Relaxed structures from a DFT study of HfCp2Me2 adsorbed on bare TiN(100)

They can include metastable forms and reference structures, such as a clean host or a free molecule. Learned potentials proposed many of the starting structures, and made any amorphous part.

A slab (C12H16HfN52Ti52), relaxed in r2SCAN+rVV10 with the first 52 atoms held:
133
Lattice="10.77 0 0 0 10.77 0 0 0 27" pbc="T T F"
N 0 0 5
Ti 2.071 0.414 5
N 4.142 0.828 5
Ti 6.213 1.243 5
N 8.285 1.657 5
Ti 10.356 2.071 5
N 1.657 2.485 5
Ti 3.728 2.9 5
N 5.799 3.314 5
Ti 7.87 3.728 5
N 9.941 4.142 5
Ti 1.243 4.557 5
N 3.314 4.971 5
Ti 5.385 5.385 5
N 7.456 5.799 5
Ti 9.527 6.213 5
N 0.828 6.628 5
Ti 2.9 7.042 5
N 4.971 7.456 5
Ti 7.042 7.87 5
N 9.113 8.285 5
Ti 0.414 8.699 5
N 2.485 9.113 5
Ti 4.557 9.527 5
N 6.628 9.941 5
Ti 8.699 10.356 5
Ti 0 0 7.112
N 2.071 0.414 7.112
Ti 4.142 0.828 7.112
N 6.213 1.243 7.112
Ti 8.285 1.657 7.112
N 10.356 2.071 7.112
Ti 1.657 2.485 7.112
N 3.728 2.9 7.112
Ti 5.799 3.314 7.112
N 7.87 3.728 7.112
Ti 9.941 4.142 7.112
N 1.243 4.557 7.112
Ti 3.314 4.971 7.112
N 5.385 5.385 7.112
Ti 7.456 5.799 7.112
N 9.527 6.213 7.112
Ti 0.828 6.628 7.112
N 2.9 7.042 7.112
Ti 4.971 7.456 7.112
N 7.042 7.87 7.112
Ti 9.113 8.285 7.112
N 0.414 8.699 7.112
Ti 2.485 9.113 7.112
N 4.557 9.527 7.112
Ti 6.628 9.941 7.112
N 8.699 10.356 7.112
Ti 2.071 0.413 9.221
N 4.142 0.826 9.239
Ti 6.213 1.242 9.219
N 8.285 1.655 9.24
Ti 10.356 2.069 9.219
N 1.657 2.485 9.239
Ti 3.728 2.902 9.219
N 5.799 3.315 9.239
Ti 7.87 3.729 9.22
N 9.941 4.144 9.239
Ti 1.242 4.557 9.221
N 3.313 4.972 9.24
Ti 5.382 5.394 9.227
N 7.456 5.799 9.233
Ti 9.526 6.223 9.226
N 0.83 6.628 9.241
Ti 2.906 7.044 9.226
N 4.971 7.456 9.241
Ti 7.042 7.87 9.227
N 9.113 8.284 9.241
Ti 0.408 8.697 9.226
N 2.484 9.112 9.241
Ti 4.558 9.518 9.226
N 6.628 9.941 9.234
Ti 8.702 10.347 9.227
N 0.001 10.768 9.24
Ti 0.001 0 11.231
Ti 4.141 0.83 11.228
Ti 8.285 1.66 11.229
Ti 1.657 2.485 11.229
Ti 5.798 3.31 11.228
Ti 9.943 4.14 11.228
Ti 3.312 4.971 11.23
Ti 7.457 5.796 11.216
Ti 0.831 6.628 11.23
Ti 2.484 9.112 11.231
Ti 6.627 9.945 11.219
Ti 4.971 7.457 11.269
Ti 9.113 8.285 11.269
N 2.071 0.415 11.385
N 6.213 1.243 11.39
N 10.356 2.071 11.385
N 3.727 2.899 11.386
N 7.871 3.727 11.391
N 1.242 4.555 11.385
N 5.388 5.375 11.374
N 9.529 6.203 11.375
N 2.895 7.04 11.383
N 7.042 7.87 11.352
N 0.419 8.7 11.383
N 4.555 9.536 11.377
N 8.696 10.365 11.376
H 5.518 6.634 13.478
H 8.917 7.339 13.473
H 5.193 8.417 13.55
H 8.53 9.108 13.56
H 7.573 4.903 14.096
C 5.316 7.493 14.131
C 8.772 8.204 14.133
H 6.531 10.736 14.512
H 4.357 7.297 14.622
H 9.734 8.389 14.626
C 7.532 5.277 15.113
H 9.639 5.87 15.5
Hf 7.064 7.746 15.532
C 6.593 10.242 15.473
H 5.385 5.04 15.636
H 4.497 9.6 15.83
C 6.379 5.343 15.926
C 8.623 5.78 15.854
H 8.754 10.406 15.97
C 5.52 9.642 16.167
C 7.766 10.067 16.241
C 8.145 6.178 17.122
C 6.751 5.904 17.167
C 6.03 9.073 17.355
C 7.425 9.339 17.401
H 8.738 6.591 17.923
H 6.097 6.073 18.008
H 5.456 8.553 18.106
H 8.099 9.055 18.194

A slab (C12H16HfN52Ti52), relaxed in r2SCAN+rVV10 with the first 52 atoms held:
133
Lattice="10.77 0 0 0 10.77 0 0 0 27" pbc="T T F"
N 0 0 5
Ti 2.071 0.414 5
N 4.142 0.828 5
Ti 6.213 1.243 5
N 8.285 1.657 5
Ti 10.356 2.071 5
N 1.657 2.485 5
Ti 3.728 2.9 5
N 5.799 3.314 5
Ti 7.87 3.728 5
N 9.941 4.142 5
Ti 1.243 4.557 5
N 3.314 4.971 5
Ti 5.385 5.385 5
N 7.456 5.799 5
Ti 9.527 6.213 5
N 0.828 6.628 5
Ti 2.9 7.042 5
N 4.971 7.456 5
Ti 7.042 7.87 5
N 9.113 8.285 5
Ti 0.414 8.699 5
N 2.485 9.113 5
Ti 4.557 9.527 5
N 6.628 9.941 5
Ti 8.699 10.356 5
Ti 0 0 7.112
N 2.071 0.414 7.112
Ti 4.142 0.828 7.112
N 6.213 1.243 7.112
Ti 8.285 1.657 7.112
N 10.356 2.071 7.112
Ti 1.657 2.485 7.112
N 3.728 2.9 7.112
Ti 5.799 3.314 7.112
N 7.87 3.728 7.112
Ti 9.941 4.142 7.112
N 1.243 4.557 7.112
Ti 3.314 4.971 7.112
N 5.385 5.385 7.112
Ti 7.456 5.799 7.112
N 9.527 6.213 7.112
Ti 0.828 6.628 7.112
N 2.9 7.042 7.112
Ti 4.971 7.456 7.112
N 7.042 7.87 7.112
Ti 9.113 8.285 7.112
N 0.414 8.699 7.112
Ti 2.485 9.113 7.112
N 4.557 9.527 7.112
Ti 6.628 9.941 7.112
N 8.699 10.356 7.112
N 0.001 0.001 9.241
Ti 2.077 0.416 9.226
N 4.143 0.829 9.241
Ti 6.214 1.243 9.227
N 8.284 1.657 9.241
Ti 10.35 2.07 9.226
N 1.656 2.485 9.241
Ti 3.73 2.89 9.226
N 5.8 3.314 9.234
Ti 7.874 3.719 9.227
N 9.942 4.141 9.24
Ti 1.243 4.556 9.221
N 3.314 4.969 9.239
Ti 5.385 5.385 9.22
N 7.457 5.798 9.239
Ti 9.528 6.211 9.219
N 0.829 6.628 9.239
Ti 2.899 7.044 9.219
N 4.971 7.458 9.239
Ti 7.042 7.872 9.22
N 9.113 8.287 9.239
Ti 0.414 8.7 9.222
N 2.485 9.115 9.24
Ti 4.553 9.537 9.227
N 6.627 9.942 9.234
Ti 8.697 10.366 9.226
Ti 0.002 0.001 11.231
Ti 1.655 2.485 11.23
Ti 5.798 3.318 11.218
Ti 9.943 4.143 11.23
Ti 3.313 4.973 11.228
Ti 7.457 5.803 11.228
Ti 0.829 6.628 11.229
Ti 4.97 7.453 11.228
Ti 9.115 8.283 11.228
Ti 2.484 9.113 11.231
Ti 6.629 9.938 11.217
Ti 4.143 0.829 11.269
Ti 8.285 1.657 11.269
N 2.067 0.413 11.383
N 6.214 1.243 11.352
N 10.361 2.073 11.382
N 3.727 2.91 11.375
N 7.868 3.738 11.375
N 1.243 4.558 11.385
N 5.385 5.386 11.39
N 9.528 6.214 11.385
N 2.899 7.042 11.385
N 7.042 7.87 11.391
N 0.414 8.698 11.385
N 4.56 9.518 11.376
N 8.7 10.346 11.376
H 4.691 0.009 13.522
H 8.08 0.719 13.484
H 4.376 1.794 13.501
H 7.751 2.502 13.527
C 4.494 0.902 14.13
C 7.96 1.604 14.123
H 6.586 9.064 14.27
H 5.945 4.213 14.364
H 3.532 0.74 14.629
H 8.925 1.768 14.616
C 5.891 3.747 15.34
C 6.614 9.501 15.26
Hf 6.233 1.234 15.525
H 3.741 3.219 15.513
H 8.753 10.053 15.491
C 4.729 3.223 15.944
H 4.492 9.371 15.912
C 7.757 10.02 15.904
H 8.001 3.827 16.038
C 5.509 9.661 16.127
C 6.977 3.545 16.224
C 5.095 2.673 17.194
C 7.36 10.524 17.163
C 5.964 10.294 17.303
C 6.489 2.882 17.37
H 8.008 0.207 17.897
H 4.427 2.203 17.899
H 7.069 2.594 18.233
H 5.363 10.548 18.163

A slab (C12H16HfN52Ti52), relaxed in r2SCAN+rVV10 with the first 52 atoms held:
133
Lattice="10.77 0 0 0 10.77 0 0 0 27" pbc="T T F"
N 0 0 5
Ti 2.071 0.414 5
N 4.142 0.828 5
Ti 6.213 1.243 5
N 8.285 1.657 5
Ti 10.356 2.071 5
N 1.657 2.485 5
Ti 3.728 2.9 5
N 5.799 3.314 5
Ti 7.87 3.728 5
N 9.941 4.142 5
Ti 1.243 4.557 5
N 3.314 4.971 5
Ti 5.385 5.385 5
N 7.456 5.799 5
Ti 9.527 6.213 5
N 0.828 6.628 5
Ti 2.9 7.042 5
N 4.971 7.456 5
Ti 7.042 7.87 5
N 9.113 8.285 5
Ti 0.414 8.699 5
N 2.485 9.113 5
Ti 4.557 9.527 5
N 6.628 9.941 5
Ti 8.699 10.356 5
Ti 0 0 7.112
N 2.071 0.414 7.112
Ti 4.142 0.828 7.112
N 6.213 1.243 7.112
Ti 8.285 1.657 7.112
N 10.356 2.071 7.112
Ti 1.657 2.485 7.112
N 3.728 2.9 7.112
Ti 5.799 3.314 7.112
N 7.87 3.728 7.112
Ti 9.941 4.142 7.112
N 1.243 4.557 7.112
Ti 3.314 4.971 7.112
N 5.385 5.385 7.112
Ti 7.456 5.799 7.112
N 9.527 6.213 7.112
Ti 0.828 6.628 7.112
N 2.9 7.042 7.112
Ti 4.971 7.456 7.112
N 7.042 7.87 7.112
Ti 9.113 8.285 7.112
N 0.414 8.699 7.112
Ti 2.485 9.113 7.112
N 4.557 9.527 7.112
Ti 6.628 9.941 7.112
N 8.699 10.356 7.112
N 0 -0.001 9.233
Ti 2.072 0.415 9.223
N 4.143 0.828 9.239
Ti 6.214 1.244 9.22
N 8.285 1.656 9.239
Ti 10.356 2.069 9.22
N 1.657 2.486 9.24
Ti 3.728 2.9 9.221
N 5.8 3.314 9.239
Ti 7.87 3.731 9.219
N 9.941 4.144 9.239
Ti 1.243 4.557 9.222
N 3.314 4.971 9.239
Ti 5.384 5.385 9.221
N 7.456 5.8 9.241
Ti 9.526 6.224 9.23
N 0.827 6.628 9.234
Ti 2.898 7.041 9.221
N 4.973 7.457 9.24
Ti 7.053 7.872 9.227
N 9.112 8.285 9.242
Ti 0.402 8.697 9.231
N 2.484 9.113 9.237
Ti 4.56 9.528 9.219
N 6.629 9.942 9.24
Ti 8.701 10.346 9.23
Ti 0.004 0.005 11.222
Ti 4.143 0.83 11.23
Ti 8.283 1.66 11.227
Ti 1.656 2.488 11.232
Ti 5.8 3.314 11.23
Ti 9.941 4.139 11.228
Ti 3.315 4.971 11.232
Ti 7.455 5.797 11.232
Ti 0.833 6.625 11.223
Ti 4.974 7.456 11.23
Ti 2.489 9.113 11.221
Ti 6.624 9.943 11.232
Ti 9.101 8.283 11.281
N 2.073 0.414 11.385
N 6.213 1.245 11.384
N 10.355 2.072 11.381
N 3.728 2.9 11.383
N 7.87 3.728 11.384
N 1.243 4.555 11.381
N 5.384 5.385 11.383
N 9.53 6.205 11.379
N 2.9 7.043 11.385
N 7.033 7.869 11.376
N 0.427 8.702 11.371
N 4.556 9.528 11.388
N 8.697 10.365 11.377
H 9.921 8.46 13.313
H 10.083 0.222 13.75
H 0.257 6.201 13.776
H 8.779 7.326 14.111
H 2.461 7.73 14.094
H 8.429 9.087 14.094
H 1.935 10.454 14.12
C 9.211 8.328 14.151
C 10.604 0.141 14.696
C 0.717 6.492 14.712
C 1.854 7.315 14.886
C 1.199 10.604 14.898
Hf 10.715 8.64 15.798
C 9.993 0.293 15.958
C 0.235 6.129 15.986
H 8.947 0.491 16.134
H 10.126 5.536 16.184
C 2.083 7.442 16.281
C 1.432 10.587 16.298
H 2.891 7.988 16.742
H 2.382 10.412 16.779
C 0.212 0.102 16.949
C 1.083 6.708 16.957
H 8.895 7.37 17.541
H 8.546 9.105 17.542
C 9.352 8.365 17.556
H 0.055 0.141 18.015
H 0.97 6.623 18.026
H 9.854 8.465 18.525

A slab (C12H16HfN52Ti52), relaxed in r2SCAN+rVV10 with the first 52 atoms held:
133
Lattice="10.77 0 0 0 10.77 0 0 0 27" pbc="T T F"
N 0 0 5
Ti 2.071 0.414 5
N 4.142 0.828 5
Ti 6.213 1.243 5
N 8.285 1.657 5
Ti 10.356 2.071 5
N 1.657 2.485 5
Ti 3.728 2.9 5
N 5.799 3.314 5
Ti 7.87 3.728 5
N 9.941 4.142 5
Ti 1.243 4.557 5
N 3.314 4.971 5
Ti 5.385 5.385 5
N 7.456 5.799 5
Ti 9.527 6.213 5
N 0.828 6.628 5
Ti 2.9 7.042 5
N 4.971 7.456 5
Ti 7.042 7.87 5
N 9.113 8.285 5
Ti 0.414 8.699 5
N 2.485 9.113 5
Ti 4.557 9.527 5
N 6.628 9.941 5
Ti 8.699 10.356 5
Ti 0 0 7.112
N 2.071 0.414 7.112
Ti 4.142 0.828 7.112
N 6.213 1.243 7.112
Ti 8.285 1.657 7.112
N 10.356 2.071 7.112
Ti 1.657 2.485 7.112
N 3.728 2.9 7.112
Ti 5.799 3.314 7.112
N 7.87 3.728 7.112
Ti 9.941 4.142 7.112
N 1.243 4.557 7.112
Ti 3.314 4.971 7.112
N 5.385 5.385 7.112
Ti 7.456 5.799 7.112
N 9.527 6.213 7.112
Ti 0.828 6.628 7.112
N 2.9 7.042 7.112
Ti 4.971 7.456 7.112
N 7.042 7.87 7.112
Ti 9.113 8.285 7.112
N 0.414 8.699 7.112
Ti 2.485 9.113 7.112
N 4.557 9.527 7.112
Ti 6.628 9.941 7.112
N 8.699 10.356 7.112
N 0 -0.001 9.243
Ti 2.062 0.413 9.226
N 4.141 0.828 9.239
Ti 6.215 1.244 9.219
N 8.286 1.655 9.237
Ti 10.358 2.06 9.223
N 1.657 2.485 9.238
Ti 3.729 2.9 9.221
N 5.8 3.314 9.238
Ti 7.87 3.73 9.219
N 9.941 4.143 9.239
Ti 1.243 4.555 9.218
N 3.313 4.971 9.238
Ti 5.384 5.385 9.221
N 7.456 5.8 9.239
Ti 9.526 6.225 9.224
N 0.827 6.63 9.239
Ti 2.897 7.041 9.219
N 4.972 7.457 9.239
Ti 7.051 7.872 9.225
N 9.113 8.285 9.243
Ti 0.403 8.707 9.237
N 2.483 9.113 9.239
Ti 4.556 9.527 9.217
N 6.63 9.942 9.237
Ti 8.71 10.348 9.237
Ti 4.141 0.829 11.228
Ti 8.281 1.663 11.223
Ti 1.657 2.489 11.228
Ti 5.798 3.313 11.23
Ti 9.942 4.143 11.226
Ti 3.314 4.971 11.23
Ti 7.456 5.796 11.229
Ti 0.831 6.624 11.226
Ti 4.97 7.456 11.228
Ti 2.491 9.111 11.226
Ti 6.62 9.944 11.222
Ti 0.006 0.007 11.274
Ti 9.108 8.278 11.274
N 2.081 0.418 11.37
N 6.213 1.244 11.389
N 10.354 2.082 11.368
N 3.729 2.901 11.384
N 7.87 3.728 11.385
N 1.243 4.556 11.385
N 5.384 5.384 11.384
N 9.528 6.204 11.37
N 2.9 7.04 11.388
N 7.031 7.868 11.369
N 0.423 8.694 11.382
N 4.556 9.527 11.386
N 8.689 10.362 11.378
H 9.995 0.444 13.489
H 8.387 8.8 13.513
H 9.931 7.866 13.608
H 0.731 10.222 13.614
C 0.043 0.121 14.149
H 7.415 0.344 14.196
C 9.043 8.203 14.162
H 0.606 1.017 14.424
H 8.482 7.31 14.451
H 1.582 7.982 14.718
C 7.705 0.201 15.229
H 9.035 1.942 15.603
C 1.167 8.247 15.68
Hf 9.812 9.632 15.703
H 6.685 9.07 15.768
C 8.566 1.041 15.968
H 10.54 6.567 16.088
C 7.326 9.89 16.055
H 2.14 10.198 16.114
C 0.204 7.505 16.398
C 1.454 9.421 16.411
C 8.73 0.476 17.253
C 7.959 10.056 17.308
C 10.652 8.224 17.571
C 0.658 9.413 17.579
H 9.319 0.888 18.057
H 7.859 9.403 18.161
H 9.956 7.915 18.335
H 0.656 10.168 18.35

A slab (C12H16HfN52Ti52), relaxed in rev-vdW-DF2 with the first 52 atoms held:
133
Lattice="10.7851 0 0 0 10.7851 0 0 0 27.0378" pbc="T T F"
N 0 0 5.007
Ti 2.074 0.415 5.007
N 4.148 0.829 5.007
Ti 6.222 1.245 5.007
N 8.297 1.659 5.007
Ti 10.37 2.074 5.007
N 1.659 2.489 5.007
Ti 3.733 2.904 5.007
N 5.807 3.319 5.007
Ti 7.881 3.733 5.007
N 9.955 4.148 5.007
Ti 1.245 4.563 5.007
N 3.319 4.978 5.007
Ti 5.393 5.393 5.007
N 7.466 5.807 5.007
Ti 9.54 6.222 5.007
N 0.829 6.637 5.007
Ti 2.904 7.052 5.007
N 4.978 7.466 5.007
Ti 7.052 7.881 5.007
N 9.126 8.297 5.007
Ti 0.415 8.711 5.007
N 2.489 9.126 5.007
Ti 4.563 9.54 5.007
N 6.637 9.955 5.007
Ti 8.711 10.37 5.007
Ti 0 0 7.122
N 2.074 0.415 7.122
Ti 4.148 0.829 7.122
N 6.222 1.245 7.122
Ti 8.297 1.659 7.122
N 10.37 2.074 7.122
Ti 1.659 2.489 7.122
N 3.733 2.904 7.122
Ti 5.807 3.319 7.122
N 7.881 3.733 7.122
Ti 9.955 4.148 7.122
N 1.245 4.563 7.122
Ti 3.319 4.978 7.122
N 5.393 5.393 7.122
Ti 7.466 5.807 7.122
N 9.54 6.222 7.122
Ti 0.829 6.637 7.122
N 2.904 7.052 7.122
Ti 4.978 7.466 7.122
N 7.052 7.881 7.122
Ti 9.126 8.297 7.122
N 0.415 8.711 7.122
Ti 2.489 9.126 7.122
N 4.563 9.54 7.122
Ti 6.637 9.955 7.122
N 8.711 10.37 7.122
Ti 2.075 0.414 9.23
Ti 6.222 1.244 9.229
Ti 10.371 2.072 9.228
Ti 3.733 2.906 9.228
Ti 7.881 3.734 9.228
Ti 1.244 4.564 9.23
Ti 5.389 5.401 9.236
N 7.466 5.807 9.247
Ti 9.54 6.231 9.235
Ti 2.909 7.053 9.235
Ti 7.052 7.881 9.236
Ti 0.409 8.709 9.235
Ti 4.564 9.532 9.234
N 6.637 9.955 9.245
Ti 8.714 10.362 9.236
N 4.148 0.828 9.252
N 8.297 1.658 9.253
N 1.659 2.489 9.252
N 5.807 3.32 9.253
N 9.955 4.15 9.253
N 3.318 4.979 9.253
N 0.831 6.638 9.254
N 4.978 7.467 9.253
N 9.126 8.296 9.253
N 2.488 9.125 9.254
N 0.001 10.784 9.253
Ti 0.002 0.001 11.245
Ti 4.146 0.832 11.243
Ti 8.297 1.663 11.243
Ti 1.659 2.489 11.245
Ti 5.807 3.316 11.244
Ti 9.957 4.147 11.243
Ti 3.317 4.978 11.246
Ti 7.468 5.803 11.232
Ti 0.831 6.638 11.245
Ti 2.487 9.126 11.245
Ti 6.636 9.959 11.23
Ti 4.979 7.467 11.279
Ti 9.125 8.295 11.279
N 2.074 0.416 11.399
N 6.222 1.245 11.406
N 10.371 2.074 11.4
N 3.733 2.904 11.399
N 7.882 3.733 11.404
N 1.244 4.562 11.399
N 5.396 5.385 11.391
N 9.541 6.213 11.392
N 2.899 7.051 11.397
N 7.052 7.882 11.367
N 0.419 8.713 11.396
N 4.562 9.55 11.39
N 8.708 10.379 11.389
H 5.185 8.432 13.531
H 8.561 9.115 13.524
H 5.579 6.653 13.599
H 8.893 7.322 13.597
H 6.464 0.063 14.184
C 5.326 7.554 14.188
C 8.777 8.253 14.183
H 7.611 5.013 14.536
H 4.353 7.359 14.672
H 9.75 8.454 14.663
C 6.539 10.468 15.204
C 7.528 5.496 15.51
Hf 7.035 7.994 15.605
H 4.437 9.858 15.655
H 8.711 10.721 15.662
H 9.626 6.149 15.916
H 5.349 5.302 15.969
C 5.47 9.952 15.979
C 7.721 10.405 15.983
C 8.588 6.096 16.235
C 6.336 5.651 16.262
C 5.992 9.552 17.235
C 7.391 9.834 17.237
C 6.653 6.364 17.445
C 8.052 6.641 17.428
H 5.422 9.132 18.059
H 8.076 9.667 18.064
H 5.958 6.625 18.238
H 8.614 7.151 18.205

A slab (C12H16HfN52Ti52), relaxed in vdW-DF2 with the first 52 atoms held:
133
Lattice="11.0371 0 0 0 11.0371 0 0 0 27.6696" pbc="T T F"
N 0 0 5.124
Ti 2.122 0.424 5.124
N 4.245 0.849 5.124
Ti 6.367 1.274 5.124
N 8.491 1.698 5.124
Ti 10.613 2.122 5.124
N 1.698 2.547 5.124
Ti 3.821 2.972 5.124
N 5.943 3.396 5.124
Ti 8.065 3.821 5.124
N 10.188 4.245 5.124
Ti 1.274 4.67 5.124
N 3.396 5.094 5.124
Ti 5.519 5.519 5.124
N 7.641 5.943 5.124
Ti 9.763 6.367 5.124
N 0.849 6.792 5.124
Ti 2.972 7.217 5.124
N 5.094 7.641 5.124
Ti 7.217 8.065 5.124
N 9.339 8.491 5.124
Ti 0.424 8.915 5.124
N 2.547 9.339 5.124
Ti 4.67 9.763 5.124
N 6.792 10.188 5.124
Ti 8.915 10.613 5.124
Ti 0 0 7.288
N 2.122 0.424 7.288
Ti 4.245 0.849 7.288
N 6.367 1.274 7.288
Ti 8.491 1.698 7.288
N 10.613 2.122 7.288
Ti 1.698 2.547 7.288
N 3.821 2.972 7.288
Ti 5.943 3.396 7.288
N 8.065 3.821 7.288
Ti 10.188 4.245 7.288
N 1.274 4.67 7.288
Ti 3.396 5.094 7.288
N 5.519 5.519 7.288
Ti 7.641 5.943 7.288
N 9.763 6.367 7.288
Ti 0.849 6.792 7.288
N 2.972 7.217 7.288
Ti 5.094 7.641 7.288
N 7.217 8.065 7.288
Ti 9.339 8.491 7.288
N 0.424 8.915 7.288
Ti 2.547 9.339 7.288
N 4.67 9.763 7.288
Ti 6.792 10.188 7.288
N 8.915 10.613 7.288
Ti 2.123 0.424 9.449
Ti 6.367 1.274 9.447
Ti 10.613 2.121 9.447
Ti 3.82 2.974 9.447
Ti 8.066 3.82 9.447
Ti 1.273 4.67 9.449
N 0.001 -0.001 9.481
N 4.245 0.848 9.48
N 8.49 1.697 9.481
N 1.698 2.547 9.48
N 5.943 3.397 9.482
N 10.188 4.246 9.481
N 3.395 5.095 9.48
Ti 5.515 5.526 9.455
N 7.641 5.942 9.475
Ti 9.763 6.375 9.452
N 0.85 6.793 9.482
Ti 2.977 7.218 9.454
N 5.094 7.641 9.477
Ti 7.216 8.065 9.456
N 9.339 8.49 9.478
Ti 0.42 8.913 9.453
N 2.546 9.339 9.482
Ti 4.67 9.755 9.454
N 6.792 10.188 9.471
Ti 8.918 10.606 9.454
Ti 0.001 0 11.517
Ti 4.242 0.851 11.514
Ti 8.491 1.702 11.515
Ti 1.698 2.547 11.516
Ti 5.942 3.394 11.517
Ti 10.19 4.245 11.516
Ti 3.394 5.093 11.517
Ti 7.643 5.937 11.505
Ti 0.85 6.793 11.517
Ti 5.094 7.64 11.539
Ti 9.338 8.488 11.536
Ti 2.544 9.339 11.516
Ti 6.792 10.194 11.499
N 5.521 5.513 11.649
N 7.217 8.066 11.628
N 4.669 9.77 11.649
N 8.912 10.618 11.65
N 2.122 0.426 11.655
N 6.367 1.273 11.661
N 10.613 2.123 11.655
N 3.82 2.971 11.654
N 8.066 3.82 11.658
N 1.273 4.669 11.654
N 9.763 6.363 11.65
N 2.968 7.215 11.652
N 0.427 8.916 11.653
H 5.332 8.527 13.967
H 8.71 9.201 14.02
H 5.731 6.787 14.166
H 9.017 7.448 14.228
H 6.508 0.045 14.561
C 5.455 7.71 14.689
C 8.886 8.403 14.751
H 4.473 7.54 15.149
H 9.836 8.631 15.251
H 7.83 5.174 15.45
C 6.574 10.78 15.597
H 8.734 0.052 16.067
H 4.475 10.197 16.079
Hf 7.099 8.273 16.181
C 7.659 5.725 16.364
C 5.497 10.316 16.401
C 7.751 10.788 16.395
H 5.459 5.509 16.665
H 9.699 6.461 16.896
C 6.403 5.905 17.004
C 8.646 6.409 17.126
C 6.008 10.021 17.695
C 7.408 10.313 17.691
C 6.605 6.719 18.152
C 7.999 7.03 18.23
H 5.435 9.67 18.539
H 8.079 10.223 18.531
H 5.847 7.02 18.859
H 8.478 7.607 19.004
